Relaxed crystal structures

Ta2SiTe4 (P21/c), relaxed in r2SCAN+rVV10:
{"group": "P2_1/c", "cell": {"a": 6.342, "b": 7.87, "c": 15.09, "beta": 106.92}, "sites": [["Si", "4e", 0.75, 0.1253, 0.2497], ["Ta", "4e", 0.1463, 0.9639, 0.2498], ["Ta", "4e", 0.3539, 0.2866, 0.2501], ["Te", "4e", 0.1161, 0.2346, 0.3807], ["Te", "4e", 0.9355, 0.2363, 0.1192], ["Te", "4e", 0.5651, 0.0151, 0.3806], ["Te", "4e", 0.384, 0.0155, 0.1191]]}
